Relaxed crystal structures

Sr2La2O5 (Cc), relaxed in HSE06:
{"group": "Cc", "cell": {"a": 12.209, "b": 6.772, "c": 6.819, "beta": 90.04}, "sites": [["La", "4a", 0, 0.9137, 0.668], ["La", "4a", 0.205, 0.7274, 0.0043], ["Sr", "4a", -0.004, 0.5835, 0.3365], ["Sr", "4a", 0.7989, 0.7303, 0.0041], ["O", "4a", 0.0059, 0.754, 0.0054], ["O", "4a", 0.138, 0.9321, 0.3527], ["O", "4a", 0.867, 0.9184, 0.355], ["O", "4a", 0.1433, 0.5887, 0.661], ["O", "4a", 0.8622, 0.6109, 0.6487]]}
